Relaxed structures from a DFT study of atomic Cl adsorbed on bare CoSi2(111), ending in a Si-Co-Si trilayer

They can include metastable forms and reference structures, such as a clean host or a free molecule. Learned potentials proposed many of the starting structures, and made any amorphous part.

A slab (ClCo27Si54), relaxed in rev-vdW-DF2 with the first 27 atoms held:
82
Lattice="11.3464 0 0 -5.6732 9.8263 0 0 0 25.195" pbc="T T F"
Si 0 0 5.039
Si 3.782 0 5.039
Si 7.564 0 5.039
Si -1.891 3.275 5.039
Si 1.891 3.275 5.039
Si 5.673 3.275 5.039
Si -3.782 6.551 5.039
Si 0 6.551 5.039
Si 3.782 6.551 5.039
Co 0 2.184 5.811
Co 3.782 2.184 5.811
Co 7.565 2.184 5.811
Co -1.891 5.459 5.811
Co 1.891 5.459 5.811
Co 5.673 5.459 5.811
Co -3.782 8.735 5.811
Co 0 8.735 5.811
Co 3.782 8.735 5.811
Si 1.891 1.091 6.583
Si 5.673 1.091 6.583
Si 9.455 1.091 6.583
Si 0 4.367 6.583
Si 3.782 4.367 6.583
Si 7.564 4.367 6.583
Si -1.891 7.642 6.583
Si 1.891 7.642 6.583
Si 5.673 7.642 6.583
Si -0.003 2.185 8.106
Si 3.796 2.188 8.101
Si 7.567 2.184 8.096
Si 5.701 5.443 8.102
Si -1.89 5.455 8.096
Si 1.88 5.457 8.109
Si -3.779 8.719 8.101
Si 0.001 8.733 8.097
Si 3.778 8.744 8.109
Co 1.896 1.089 8.898
Co 5.681 1.09 8.909
Co 9.454 1.112 8.945
Co -0.018 4.357 8.944
Co 3.796 4.375 8.9
Co 7.591 4.352 8.939
Co -1.886 7.637 8.909
Co 1.888 7.644 8.918
Co 5.673 7.627 8.9
Si 7.565 -0.001 9.732
Si 1.901 3.277 9.672
Si 5.681 3.273 9.721
Si -3.776 6.545 9.721
Si 0.001 6.549 9.731
Si 3.782 6.551 9.722
Si -1.875 9.817 9.702
Si 5.676 9.817 9.672
Si -1.891 3.276 9.808
Si 1.957 1.054 11.195
Si 5.675 1.084 11.214
Si 3.788 4.37 11.211
Si -1.883 7.645 11.214
Si 1.892 7.642 11.232
Si 5.673 7.635 11.211
Si 9.466 1.107 11.259
Si -0.009 4.35 11.259
Si 7.581 4.357 11.255
Co 0.023 0 11.969
Co 7.583 0.001 12.05
Co 1.902 3.256 11.969
Co 5.666 3.288 12.035
Co 0.009 6.535 12.05
Co 3.787 6.548 12.037
Co 7.549 6.55 12.035
Co -1.863 9.81 12.025
Co 9.43 3.29 12.203
Si 0.101 2.126 12.669
Si 7.465 2.147 12.709
Si 3.786 2.172 12.707
Si 1.91 5.448 12.701
Si 5.656 5.468 12.731
Si -1.909 5.564 12.709
Si -3.771 8.736 12.707
Si 0.014 8.726 12.745
Si 3.801 8.724 12.701
Cl -1.075 2.805 14.396

A slab (ClCo27Si54), relaxed in vdW-DF2 with the first 27 atoms held:
82
Lattice="11.6053 0 0 -5.8027 10.0505 0 0 0 25.77" pbc="T T F"
Si 0 0 5.154
Si 3.869 0 5.154
Si 7.737 0 5.154
Si -1.934 3.35 5.154
Si 1.934 3.35 5.154
Si 5.802 3.35 5.154
Si -3.869 6.7 5.154
Si 0 6.7 5.154
Si 3.869 6.7 5.154
Co 0 2.234 5.944
Co 3.869 2.234 5.944
Co 7.737 2.234 5.944
Co -1.934 5.584 5.944
Co 1.934 5.584 5.944
Co 5.802 5.584 5.944
Co -3.869 8.934 5.944
Co 0 8.934 5.944
Co 3.869 8.934 5.944
Si 1.934 1.116 6.733
Si 5.802 1.116 6.733
Si 9.671 1.116 6.733
Si 0 4.466 6.733
Si 3.869 4.466 6.733
Si 7.737 4.466 6.733
Si -1.934 7.817 6.733
Si 1.934 7.817 6.733
Si 5.802 7.817 6.733
Si 0.005 2.231 8.297
Si 3.893 2.24 8.287
Si 7.722 2.241 8.286
Si -1.948 5.592 8.286
Si 1.959 5.592 8.287
Si 5.808 5.581 8.259
Si -3.862 8.909 8.287
Si 0.007 8.929 8.281
Si 3.875 8.908 8.287
Co 1.954 1.105 9.131
Co 5.81 1.111 9.134
Co 9.66 1.105 9.128
Co 0.004 4.481 9.127
Co 3.899 4.476 9.113
Co 7.718 4.478 9.11
Co -1.926 7.814 9.134
Co 1.941 7.813 9.134
Co 5.809 7.785 9.113
Si 1.954 3.357 9.828
Si 9.661 3.356 9.822
Si 5.807 10.03 9.828
Si 5.811 3.343 9.966
Si -3.859 6.697 9.966
Si 0.008 6.713 9.971
Si 3.875 6.696 9.968
Si -1.912 10.038 9.971
Si 1.926 10.037 9.972
Si 1.979 1.091 11.538
Si 5.819 1.106 11.504
Si 9.66 1.087 11.535
Si 0.02 4.491 11.535
Si 3.919 4.477 11.479
Si 7.723 4.475 11.475
Si -1.917 7.809 11.504
Si 1.949 7.808 11.503
Si 5.819 7.768 11.479
Co -1.935 3.351 12.138
Co 1.971 3.354 12.145
Co 5.819 10.017 12.145
Co 5.82 3.35 12.336
Co -3.86 6.685 12.336
Co 0.015 6.703 12.345
Co 3.89 6.688 12.338
Co -1.911 10.037 12.345
Co 1.94 10.037 12.345
Si 0.014 2.226 12.902
Si 3.883 2.231 13.003
Si 7.748 2.232 12.999
Si -1.927 5.576 12.999
Si 1.95 5.579 13.005
Si -3.859 8.921 13.003
Si 3.881 8.923 13.005
Si 5.812 5.577 13.07
Si 0.01 8.928 13.08
Cl 0.015 2.226 15.043

A slab (ClCo27Si54), relaxed in RPBE with the first 27 atoms held:
82
Lattice="11.4353 0 0 -5.7177 9.9033 0 0 0 25.3925" pbc="T T F"
Si 0 0 5.079
Si 3.812 0 5.079
Si 7.624 0 5.079
Si -1.905 3.301 5.079
Si 1.905 3.301 5.079
Si 5.717 3.301 5.079
Si -3.812 6.602 5.079
Si 0 6.602 5.079
Si 3.812 6.602 5.079
Co 0 2.201 5.856
Co 3.812 2.201 5.856
Co 7.624 2.201 5.856
Co -1.906 5.502 5.856
Co 1.905 5.502 5.856
Co 5.717 5.502 5.856
Co -3.812 8.803 5.856
Co 0 8.803 5.856
Co 3.812 8.803 5.856
Si 1.905 1.1 6.635
Si 5.717 1.1 6.635
Si 9.529 1.1 6.635
Si 0 4.401 6.635
Si 3.812 4.401 6.635
Si 7.624 4.401 6.635
Si -1.906 7.702 6.635
Si 1.905 7.702 6.635
Si 5.717 7.702 6.635
Si -0.003 2.202 8.169
Si 3.828 2.203 8.165
Si 7.625 2.2 8.158
Si -1.905 5.5 8.158
Si 1.893 5.5 8.173
Si 5.749 5.484 8.166
Si -3.806 8.787 8.165
Si 0.001 8.802 8.159
Si 3.808 8.814 8.173
Co 1.912 1.097 8.969
Co 5.727 1.097 8.978
Co 9.528 1.122 9.015
Co -0.02 4.391 9.014
Co 3.827 4.408 8.966
Co 7.654 4.383 9.008
Co -1.899 7.696 8.978
Co 1.902 7.705 8.986
Co 5.719 7.686 8.966
Si 1.917 3.302 9.728
Si 5.722 9.893 9.728
Si 5.728 3.297 9.787
Si -3.804 6.595 9.787
Si 0.002 6.601 9.799
Si 3.812 6.601 9.782
Si -1.887 9.893 9.773
Si 1.907 9.901 9.8
Si -1.905 3.3 9.884
Si 1.975 1.061 11.287
Si 5.722 1.092 11.301
Si 9.536 1.115 11.344
Si -0.01 4.388 11.344
Si 3.823 4.404 11.294
Si 7.644 4.389 11.341
Si -1.896 7.704 11.301
Si 1.906 7.702 11.316
Si 5.721 7.69 11.294
Co 1.919 3.282 12.04
Co -5.694 9.902 12.04
Co 7.643 0.001 12.138
Co 5.714 3.313 12.119
Co 0.009 6.586 12.138
Co 3.818 6.598 12.114
Co 7.611 6.599 12.119
Co -1.877 9.886 12.114
Co 9.51 3.313 12.308
Si 0.092 2.148 12.72
Si 3.819 2.191 12.768
Si 7.532 2.168 12.778
Si 1.928 5.492 12.755
Si 5.702 5.51 12.794
Si -1.923 5.598 12.778
Si -3.801 8.801 12.768
Si 0.016 8.793 12.814
Si 3.832 8.789 12.755
Cl -0.983 2.769 14.528
